Relaxed structures: P-3m1 SrZn2As2(0001) on P-3m1 Ge2As2Te5(0001)

1 cell of SrZn2As2(0001) on 1 of Ge2As2Te5(0001), with [2-1-10] along [11-20]; the film is strained by −2.2% and −2.2% in the plane and +1.4% along its normal. The learned potential PET-MAD placed the film on the substrate, for up to three pairs of terminations. DFT then relaxed up to 6 Å on each side of the interface, with the rest of the substrate held and the rest of the film rigid, and the same atoms of each slab alone.

The interface (12 As, 4 Ge, 4 Sr, 10 Te and 8 Zn atoms), relaxed in r2SCAN+rVV10:
38
Lattice="4.111 0 0 -2.0555 3.5602 0 0 0 76.8" pbc="T T F"
Te 2.057 1.187 8.135
As 0.001 0.002 9.7
Te 0.004 2.375 11.526
Ge 2.055 1.187 13.224
Te 0 0 14.997
Ge 0 2.373 16.771
Te 2.055 1.187 18.472
As 0 0 20.338
Te 0 2.373 21.872
Te 2.055 1.187 25.007
As 0 0 26.541
Te 0 2.373 28.407
Ge 2.055 1.187 30.109
Te 0 0 31.882
Ge 0 2.373 33.656
Te 2.056 1.184 35.381
As 4.106 0 37.198
Te -0.004 2.372 38.744
Zn -0.04 2.385 41.53
As 2.014 1.199 42.08
Sr 4.069 0.013 44.119
As -0.043 2.387 46.132
Zn 2.009 1.202 46.858
Zn -0.047 2.389 48.724
As 2.009 1.202 49.468
Sr 4.065 0.015 51.465
As -0.046 2.389 53.462
Zn 2.009 1.202 54.206
Zn -0.047 2.389 56.072
As 2.009 1.202 56.816
Sr 4.065 0.015 58.813
As -0.046 2.389 60.81
Zn 2.009 1.202 61.555
Zn -0.047 2.389 63.42
As 2.009 1.202 64.165
Sr 4.065 0.018 66.161
As -0.049 2.388 68.293
Zn 2.009 1.202 68.67

The strained slab of P-3m1 SrZn2As2(0001) alone (8 As, 4 Sr and 8 Zn atoms), relaxed in r2SCAN+rVV10:
20
Lattice="4.111 0 0 -2.0555 3.5602 0 0 0 40.32" pbc="T T F"
Zn -0.05 2.39 6.63
As 2.005 1.204 7.008
Sr 4.058 0.015 9.143
As -0.049 2.389 11.138
Zn 2.009 1.202 11.878
Zn -0.047 2.389 13.744
As 2.009 1.202 14.488
Sr 4.065 0.015 16.485
As -0.046 2.389 18.482
Zn 2.009 1.202 19.227
Zn -0.047 2.389 21.092
As 2.009 1.202 21.837
Sr 4.065 0.015 23.833
As -0.046 2.389 25.83
Zn 2.009 1.202 26.575
Zn -0.047 2.389 28.44
As 2.009 1.202 29.185
Sr 4.065 0.019 31.181
As -0.049 2.388 33.313
Zn 2.009 1.203 33.69
